Relaxed structures: amorphous Ge50Te36S14

A learned potential made each cell by melting and quenching, and DFT then relaxed it at 0 K.

A cell of the glass, with its volume free (50 Ge, 14 S and 36 Te atoms), relaxed in r2SCAN+rVV10:
100
Lattice="14.0862 0 0 0 14.0862 0 0 0 14.0862" pbc="T T T"
Te 2.121 5.598 0.258
S 9.814 12.033 0.411
Te 11.536 6.443 0.723
Ge 10.828 9.342 0.722
Ge 0.054 7.125 0.869
Ge 6.728 5.422 1.178
Te 4.01 1.151 1.29
Ge 8.238 8.753 1.373
Te 5.933 10.184 1.478
Ge 7.78 3.095 1.623
Ge 4.431 6.387 1.69
Ge 9.107 13.792 1.71
Ge 3.059 12.672 1.966
Te 0.475 13.783 2.114
Te 2.231 9.772 2.479
S 7.089 13.256 2.541
Ge 6.275 1.297 2.645
Ge 2.242 2.835 2.561
Ge 12.785 11.708 2.725
Ge 11.952 1.997 2.828
Ge 0.878 7.654 3.142
Ge 4.547 8.583 3.097
S 13.289 4.631 3.217
Te 7.62 6.956 3.215
Ge 3.848 4.641 3.361
Ge 11.65 6.16 3.411
Te 9.449 3.009 3.652
Te 10.886 13.528 3.655
Te 12.776 8.441 4.257
Te 8.88 10.453 4.606
Ge 0.267 0.174 4.787
Te 3.942 12.465 4.783
Te 6.025 4.301 4.882
Te 2.304 6.256 4.861
Ge 5.836 1.669 5.048
Ge 9.731 5.795 5.03
S 12.768 1.855 5.087
Ge 13.937 11.669 5.09
Te 2.217 1.977 5.193
Ge 4.684 9.922 5.23
Ge 13.929 4.062 5.448
Ge 9.905 8.318 5.895
Te 7.802 0.373 6.239
Ge 6.91 10.371 6.323
Ge 10.14 2.6 6.61
Te 2.574 9.271 6.644
Ge 1.918 11.899 6.598
Ge 4.139 0.826 6.683
Te 11.682 4.879 6.842
S 12.443 11.468 6.843
Ge 11.669 9.403 7.379
Te 7.717 8.139 7.465
Ge 4.472 5.786 7.717
Ge 6.65 12.496 7.679
Te 8.261 4.024 8.045
Te 11.107 0.496 8.079
S 13.296 7.986 8.062
Te 4.33 3.05 8.364
S 2.24 5.909 8.397
Ge 2.062 0.247 8.795
Te 0.389 2.59 8.774
Te 4.391 12.202 9.017
Ge 6.721 2.028 9.19
Ge 4.531 9.448 9.277
S 10.604 10.161 9.284
S 8.156 12.35 9.32
Ge 10.379 4.355 9.837
S 10.317 6.78 9.786
Ge 8.996 0.347 10.041
Ge 12.74 1.097 10.043
Te 5.965 6.272 10.036
Ge 8.865 8.698 10.076
Ge 12.443 7.679 10.151
Te 0.071 12.891 10.283
Te 2.03 9.233 10.424
Ge 2.103 6.535 10.518
S 3.133 0.924 10.927
Ge 2.101 3.112 10.946
Ge 6.585 3.787 10.989
Te 13.802 5.727 11.279
Ge 12.169 9.946 11.282
S 10.528 12.915 11.277
Te 5.717 10.071 11.76
Ge 12.116 2.631 12.012
Te 8.961 3.979 12.127
Ge 4.109 6.254 12.063
Ge 8.606 11.859 12.298
Ge 1.609 13.868 12.294
S 10.276 9.311 12.544
Te 7.095 0.179 12.578
Te 4.727 3.782 12.867
Te 3.569 11.917 12.883
Te 0.464 2.183 13.099
Ge 2.549 9.407 13.16
Ge 11.683 13.124 13.327
Te 7.696 7.051 13.387
Ge 5.076 8.16 13.604
S 11.074 1.325 13.79
Te 13.972 9.473 13.762
Ge 8.762 1.512 14.034

A cell of the glass, with its volume free (50 Ge, 14 S and 36 Te atoms), relaxed in r2SCAN+rVV10:
100
Lattice="14.2838 0 0 0 14.2838 0 0 0 14.2838" pbc="T T T"
Ge 9.005 5.447 0.347
S 12.104 10.996 0.357
S 6.916 6.217 0.474
Te 3.651 7.995 0.518
Ge 9.925 11.647 0.649
Te 12.52 0.43 0.756
Te 4.735 2.721 1.128
Ge 3.404 10.467 1.264
Ge 10.066 14.029 1.297
Te 5.673 11.682 1.443
Te 12.847 7.429 1.454
Te 10.041 7.565 1.5
Te 9.29 3.22 1.73
Ge 13.532 12.363 1.724
Ge 1.235 5.921 1.984
Ge 12.14 4.797 2.201
Te 0.203 3.528 2.318
Ge 6.928 9.572 2.451
Ge 7.1 6.977 2.668
Ge 4.56 7.115 2.847
S 3.432 5.108 2.87
Te 9.224 10.73 2.996
S 6.94 0.483 3.268
Ge 6.094 2.572 3.326
Te 2.053 10.734 3.5
Te 1.32 0.311 3.557
Ge 10.47 14.109 3.813
Ge 7.627 4.456 4.092
Te 12.147 12.052 4.144
S 11.812 1.514 4.393
Ge 12.625 7.809 4.445
Te 0.963 6.997 4.487
Ge 3.592 8.835 4.483
Te 6.027 9.976 4.941
S 4.471 2.348 4.994
Te 11.894 5.217 5.023
Ge 8.268 0.395 5.089
Ge 13.483 0.059 5.219
Ge 3.275 4.399 5.196
Ge 4.527 12.696 5.22
Ge 3.066 0.493 5.476
Ge 0.46 4.497 5.495
Te 5.699 5.53 5.866
Te 8.796 2.853 6.026
Te 9.306 8.925 6.11
Ge 6.724 8.234 6.9
Te 6.493 13.823 6.942
Ge 0.102 1.816 7.118
Te 3.131 8.848 7.063
Ge 3.151 11.521 7.13
Te 0.508 11.759 7.126
S 12.511 8.341 7.276
S 2.38 1.568 7.359
Ge 10.67 6.856 7.352
Ge 10.302 11.326 7.397
Ge 6.57 3.562 7.631
Ge 0.849 5.435 7.913
Ge 7.95 11.947 8.169
S 3.088 5.579 8.512
Ge 6.271 10.164 8.539
Ge 14.216 14.016 8.522
Ge 14.162 7.641 8.709
Ge 14.144 3.441 9.044
S 7.788 5.092 8.959
Te 11.62 13.87 9.026
Te 11.74 4.405 9.134
Ge 9.35 8.195 9.461
Ge 1.101 9.769 9.592
S 10.409 10.36 9.6
Te 4.25 11.701 9.583
Te 4.589 2.136 9.914
S 7.867 12.988 10.182
S 8.999 1.874 10.293
Ge 3.148 4.448 10.417
Ge 12.761 6.489 10.408
Te 6.967 8.772 10.679
Ge 8.152 3.873 10.803
Te 1.196 13.454 10.778
S 2.538 8.373 11.183
Ge 9.508 11.857 11.175
Ge 0.938 3.692 11.276
Te 13.329 10.047 11.389
Ge 11.346 13.473 11.626
Ge 3.048 0.812 11.731
Te 10.698 7.437 11.831
Ge 6.03 3.214 11.908
Ge 4.12 9.945 11.875
Ge 10.102 1.343 12.206
Ge 9.79 4.995 12.34
Te 4.695 5.441 12.252
Te 0.005 5.818 12.482
Te 11.756 3.317 12.82
Ge 13.335 12.452 12.923
Te 4.852 13.617 12.947
Ge 0.978 8.803 12.973
Te 8.42 10.499 13.1
Te 1.727 2.337 13.382
Te 2.183 11.391 13.439
Ge 6.215 1.445 13.716
Ge 8.658 1.321 14.267

A cell of the glass, with its volume free (50 Ge, 14 S and 36 Te atoms), relaxed in r2SCAN+rVV10:
100
Lattice="13.984 0 0 0 13.984 0 0 0 13.984" pbc="T T T"
Ge 5.934 6.347 0.006
Ge 3.207 11.31 0.025
Ge 7.73 2.173 0.115
Ge 7.926 9.977 0.328
Ge 11.458 9.059 0.409
Te 6.376 12.704 0.356
Ge 0.775 3.348 1.264
S 6.16 3.302 1.298
Te 10.377 11.448 1.277
S 0.34 5.546 1.536
Ge 13.599 12.347 1.509
Ge 4.83 1.324 1.618
Te 2.301 13.406 1.554
Ge 12.005 5.551 1.722
Te 12.637 1.899 1.843
Te 9.303 1.127 1.988
Ge 4.71 10.228 2.163
Ge 0.391 8.742 2.349
Ge 6.524 6.559 2.42
Te 3.162 8.051 2.398
Ge 7.924 12.926 2.744
S 8.468 5.547 2.784
Te 11.439 7.886 2.845
Te 7.216 9.116 2.877
Te 2.739 2.779 2.974
Ge 7.815 3.449 3.634
Ge 12.007 3.844 3.562
Te 0.069 11.009 4.001
Ge 2.347 12.42 3.985
Ge 4.734 6.033 4.246
S 4.192 11.154 4.32
Te 6.224 0.383 4.487
Ge 2.316 4.996 4.679
Ge 9.118 11.784 4.866
Ge 2.731 9.144 5.001
Ge 0.054 3.526 5.088
Te 10.06 3.47 5.256
Te 0.618 7.009 5.252
S 10.657 10.123 5.25
Ge 2.506 0.223 5.727
Te 13.901 0.85 5.762
Ge 4.416 2.123 5.832
Te 6.285 4.393 5.775
Te 4.803 7.849 6.076
S 7.312 11.081 6.082
Te 10.315 13.774 6.098
Ge 7.977 1.021 6.535
Te 8.408 7.594 6.763
Ge 10.623 5.901 7.06
S 13.064 4.121 7.151
Te 2.725 4.156 7.172
Ge 10.055 9.675 7.38
Ge 7.391 12.78 7.576
Ge 2.812 12.66 7.728
Ge 0.506 5.93 7.778
Te 2.325 10.078 7.881
S 12.955 11.798 8.029
Te 12.19 8.101 8.098
Ge 0.323 2.209 8.259
Te 4.89 1.623 8.48
Ge 5.072 5.616 8.645
Ge 5.117 12.987 8.594
Ge 9.346 11.826 8.833
Ge 7.534 2.824 8.881
Ge 6.819 7.441 8.904
S 6.087 9.574 8.979
Te 11.807 1.51 9.415
Ge 11.555 12.848 9.436
Te 9.938 4.868 9.506
Ge 0.34 10.944 9.7
Te 1.499 13.617 9.823
Te 3.179 7.094 9.944
Ge 4.071 9.645 10.107
Te 8.536 0.817 10.485
Ge 13.236 5.023 10.474
Ge 8.513 6.767 10.58
Te 1.728 3.895 10.728
Ge 12.296 9.091 10.687
S 5.172 12.608 10.825
Te 5.906 3.994 10.862
Te 8.47 10.891 11.279
Ge 9.871 8.629 11.466
Te 12.25 12.062 11.87
Ge 3.157 13.057 11.903
Te 13.406 7.146 12.186
Ge 11.887 1.537 12.296
Ge 6.657 0.566 12.393
Ge 7.551 5.357 12.377
S 12.616 3.824 12.488
S 0.104 0.704 12.709
Ge 2.902 7.659 12.673
Te 3.884 1.556 12.845
Ge 1.369 2.542 12.93
Te 5.574 8.691 12.889
Ge 9.854 12.817 12.912
S 9.077 3.844 13.175
Ge 11.077 5.508 13.24
Te 3.596 5.29 13.719
S 9.38 8.04 13.667
Te 0.639 10.27 13.975

A cell of the glass, with its volume free (50 Ge, 14 S and 36 Te atoms), relaxed in r2SCAN+rVV10:
100
Lattice="14.1448 0 0 0 14.1448 0 0 0 14.1448" pbc="T T T"
Ge 5.324 2.22 0.233
Te 0.738 6.127 0.24
Te 5.954 8.929 0.292
Ge 11.482 11.808 0.313
Te 4.679 4.708 0.452
Ge 8.122 13.475 0.531
Te 13.879 13.27 0.675
Te 12.071 2.842 1.005
Ge 3.412 8.314 1.139
Te 7.822 1.858 1.192
Ge 1.784 2.499 1.203
S 11.341 9.115 1.367
Te 3.656 0.627 1.479
Ge 9.994 7.189 1.616
Te 3.164 10.987 1.82
Ge 6.723 6.831 1.922
Ge 13.955 1.347 2.133
Ge 2.393 4.823 2.166
S 9.185 12.808 2.361
S 8.356 8.26 3.124
Ge 7.654 11.23 3.16
Ge 12.095 9.538 3.431
Te 11.446 5.854 3.466
Te 0.377 8.608 3.511
Te 7.653 4.346 3.597
Te 4.719 7.34 3.69
Ge 7.03 1.725 3.8
Te 12.434 12.134 3.815
Ge 1.228 11.189 3.912
S 3.856 3.581 4.126
S 0.385 4.399 4.076
Ge 4.732 10.466 4.135
Ge 4.499 1.227 4.422
Te 10.999 1.969 4.508
Te 0.854 0.754 4.575
Te 6.102 12.771 4.996
Ge 5.417 5.078 5.092
S 9.072 10.87 5.089
Ge 8.686 7.31 5.222
Ge 8.822 0.72 5.331
Ge 13.836 6.27 5.285
Ge 10.511 9.035 5.261
Ge 9.767 4.866 5.383
Ge 1.928 3.742 5.725
Ge 12.824 0.86 6.078
Te 2.92 10.574 6.19
Te 2.416 6.462 6.31
Ge 9.721 12.704 6.317
Ge 12.226 12.515 6.471
Te 6.732 8.707 6.567
Ge 2.314 13.183 6.886
Ge 5.432 1.635 7.001
Te 12.069 9.765 7.252
Te 8.035 2.081 7.531
Te 12.632 4.764 7.525
Ge 5.793 11.547 7.534
Ge 5.236 6.195 7.691
Ge 12.978 2.155 8.237
Te 8.068 5.837 8.505
Ge 12.577 7.355 8.542
Te 8.344 12.221 8.504
Te 4.411 3.61 8.571
Te 4.473 13.785 8.573
Ge 8.21 8.537 8.74
Te 0.601 12 8.653
Ge 1.904 5.945 8.926
Te 1.273 1.953 9.148
S 0.566 8.029 9.158
Te 11.365 0.413 9.482
S 3.931 7.047 9.632
Ge 10.08 10.095 9.765
Ge 8.694 1.079 10.229
Ge 3.061 10.612 10.229
S 11.251 7.608 10.38
S 5.52 10.852 10.533
Ge 0.72 13.872 10.466
Ge 6.811 8.996 10.723
Ge 7.834 4.61 10.843
S 9.45 3.11 11.019
Ge 5.44 3.962 10.976
Te 12.702 4.481 11.507
Ge 0.623 7.417 11.453
S 8.546 10.068 11.848
Ge 7.374 12.215 11.773
Ge 12.754 13.999 11.839
Te 5.522 1.514 11.872
Ge 1.375 5.008 11.904
Ge 4.036 5.897 11.903
Te 2.742 12.827 11.881
Te 12.723 10.76 12.142
Ge 12.511 7.993 12.319
Ge 6.091 7.312 12.375
Te 2.554 8.971 12.444
Ge 13.252 2.207 12.839
Te 9.898 13.536 12.808
Te 8.385 6.122 12.867
S 1.38 2.257 13.108
Ge 1.148 11.188 13.474
Ge 12.2 5.749 13.898
S 6.344 12.389 14.006

A cell of the glass, with its volume free (50 Ge, 14 S and 36 Te atoms), relaxed in r2SCAN+rVV10:
100
Lattice="14.112 0 0 0 14.112 0 0 0 14.112" pbc="T T T"
Te 5.125 5.249 0.185
Ge 3.706 12.524 0.327
Te 11.407 3.485 0.453
S 3.589 9.113 0.532
Ge 13.407 11.805 0.561
Te 3.647 1.153 0.659
Ge 10.297 0.528 0.813
Ge 1.366 7.976 0.898
S 7.175 8.84 1.06
Ge 11.017 8.786 1.264
S 8.684 5.489 1.357
S 5.908 12.108 1.527
Ge 8.93 7.656 1.897
Ge 0.695 10.239 1.921
Ge 0.674 1.16 2.001
Ge 6.281 0.276 2.122
Ge 8.49 11.524 2.227
Te 12.631 13.579 2.322
Te 12.714 6.988 2.392
Ge 5.768 6.067 2.673
Ge 4.528 8.469 2.705
Te 2.42 12.065 2.738
S 10.725 10.453 2.876
Ge 11.54 4.369 3.004
Te 8.926 14.065 3.183
Te 3.853 4.237 3.363
Te 0.005 3.494 3.479
Ge 4.978 11.061 3.569
S 2.496 7.672 3.742
S 8.826 7.574 4.099
Te 4.788 0.227 4.437
Te 13.68 10.387 4.36
Te 8.018 3.491 4.567
S 7.538 10.814 4.682
Ge 5.53 2.744 4.806
S 11.567 1.266 4.946
Ge 12.132 8.129 4.88
Ge 9.672 9.612 4.939
Ge 1.554 8.971 5.37
Ge 3.296 5.789 5.586
Te 5.692 7.241 5.592
Ge 7.535 13.001 5.631
Ge 13.496 2.174 5.743
Te 1.168 0.181 5.833
Te 0.028 7.051 6.468
Te 3.266 10.646 6.492
Ge 10.274 1.021 6.829
Te 10.896 4.941 6.8
S 9.773 12.831 6.773
Ge 7.008 5.272 7.09
Ge 8.751 3.123 7.242
Te 4.72 3.651 7.151
Ge 4.612 8.627 7.577
Te 8.71 8.975 7.699
Ge 13.111 12.765 7.734
Te 5.972 11.985 7.849
Ge 13.091 3.479 7.895
Ge 2.428 0.354 8.145
S 3.098 7.093 8.214
Te 12.099 1.024 8.748
Ge 4.912 0.062 8.82
Ge 8.863 11.977 8.838
Ge 6.778 1.784 8.893
Ge 13.716 8.417 8.909
Ge 11.095 9.103 9.068
Te 1.646 2.612 9.204
Ge 6.465 8.983 9.328
Ge 10.71 5.972 9.439
Te 1.049 12.618 9.598
Ge 4.317 4.982 9.844
Te 6.679 6.325 9.795
Te 11.53 11.674 9.844
Te 13.462 5.938 9.983
Ge 2.096 8.176 10.043
Te 8.558 0.255 10.295
Te 10.203 3.538 10.532
Ge 5.833 3.15 10.799
Te 4.02 9.858 10.935
Te 4.455 13.357 11.303
Ge 10.509 9.041 11.531
Te 7.99 10.018 11.639
Ge 2.03 1.951 11.746
Te 2.769 6.207 11.883
Ge 0.595 14.012 11.874
Ge 7.976 3.615 11.95
Ge 4.429 1.673 12.308
S 12.692 0.664 12.473
Ge 7.333 13.47 12.527
Te 0.017 8.905 12.647
Ge 13.243 6.319 12.734
Te 10.536 6.744 12.722
Ge 4.475 7.988 12.837
S 0.837 3.496 12.852
Ge 6.996 7.976 13.067
Ge 11.753 10.316 13.425
S 1.097 12.392 13.375
Ge 7.611 5.571 13.457
Te 9.591 12.177 13.742
Te 7.726 1.772 13.836
Ge 13.589 2.11 14.066

A cell of the glass, with its volume free (50 Ge, 14 S and 36 Te atoms), relaxed in r2SCAN+rVV10:
100
Lattice="14.0168 0 0 0 14.0168 0 0 0 14.0168" pbc="T T T"
Te 11.783 3.164 0.036
Te 5.835 2.343 0.348
Ge 5.93 10.813 0.297
Te 4.101 5.81 0.422
Ge 0.585 8.197 0.64
Ge 9.371 12.463 0.673
S 8.967 0.759 0.846
Te 1.546 3.054 0.851
Te 7.898 5.518 1.039
Ge 12.215 11.251 1.222
Te 12.679 6.518 1.497
Te 8.153 9.221 1.624
Ge 2.686 7.448 1.806
Ge 3.292 1.304 2.123
Ge 10.725 1.756 2.204
Te 0.639 10.304 2.167
Te 13.016 13.819 2.153
Ge 5.636 4.877 2.41
Ge 7.394 1.406 2.566
Ge 9.452 4.091 2.612
Ge 0.186 4.624 2.567
Te 5.687 13.285 2.786
Ge 8.545 11.563 2.899
Te 4.309 9.302 3.013
Ge 1.353 0.302 3.416
Te 10.982 10.334 3.561
Ge 5.716 7.086 3.723
Ge 8.068 7.836 3.85
Te 1.692 6.273 4.025
Ge 13.47 8.233 3.985
Ge 9.877 6.101 4.075
Te 12.648 3.375 4.29
S 2.088 12.4 4.338
Te 3.975 2.691 4.379
Te 9.647 0.218 4.647
Ge 6.696 11.163 4.588
Te 8.145 4.176 4.979
Ge 4.55 0.119 5.335
Ge 0.459 1.704 5.293
Ge 3.321 8.746 5.617
S 8.119 9.271 5.62
Te 11.748 6.671 5.812
S 5.063 7.003 5.939
Ge 12.015 11.186 5.874
Ge 10.147 2.533 5.996
Ge 7.752 12.979 6.058
Te 0.113 9.682 6.347
S 6.459 0.747 6.536
Te 13.103 13.735 6.482
Ge 2.219 3.174 6.596
Ge 1.479 12.286 6.589
S 4.591 10.326 6.829
Ge 6.36 8.576 7.227
Ge 10.295 10.321 7.573
Te 2.721 0.781 7.79
S 9.047 5.567 7.932
Te 4.684 4.157 8.011
Ge 10.244 7.523 7.973
Te 8.894 2.139 8.346
Te 8.827 12.361 8.414
Te 12.561 4.102 8.582
Te 1.618 6.923 8.677
Ge 7.232 6.538 8.91
Ge 5.06 1.655 9.084
Ge 3.335 10.029 9.056
Te 12.039 10.129 9.586
Ge 12.478 0.024 9.746
S 5.082 8.498 9.666
Te 0.626 11.879 9.746
Ge 11.069 2.224 9.826
Ge 11.736 6.407 9.755
Ge 0.856 3.573 9.982
Te 4.682 12.33 10.013
Ge 3.131 5.051 10.097
S 8.604 8.194 10.114
Ge 6.82 9.929 10.608
Ge 2.127 0.025 10.652
Ge 13.957 7.151 10.703
S 0.15 1.437 10.803
S 7.361 1.124 11.211
Te 6.641 5.11 11.268
Te 3.663 2.058 11.511
Ge 10.195 10.907 11.451
S 10.641 5.665 11.682
Ge 4.485 7.495 11.844
Ge 10.205 3.368 11.932
Te 0.557 5.134 12.217
Ge 8.552 7.014 12.215
Te 2.654 9.422 12.267
Ge 13.963 11.568 12.277
Te 11.721 13.137 12.325
Ge 7.721 2.961 12.478
Ge 13.607 8.977 12.485
Ge 4.142 11.643 12.546
Ge 5.698 0.226 12.593
S 6.269 8.879 12.732
S 7.504 12.176 13.238
Te 11.043 9.057 13.326
Te 1.939 13.057 13.4
Ge 13.686 1.129 13.814
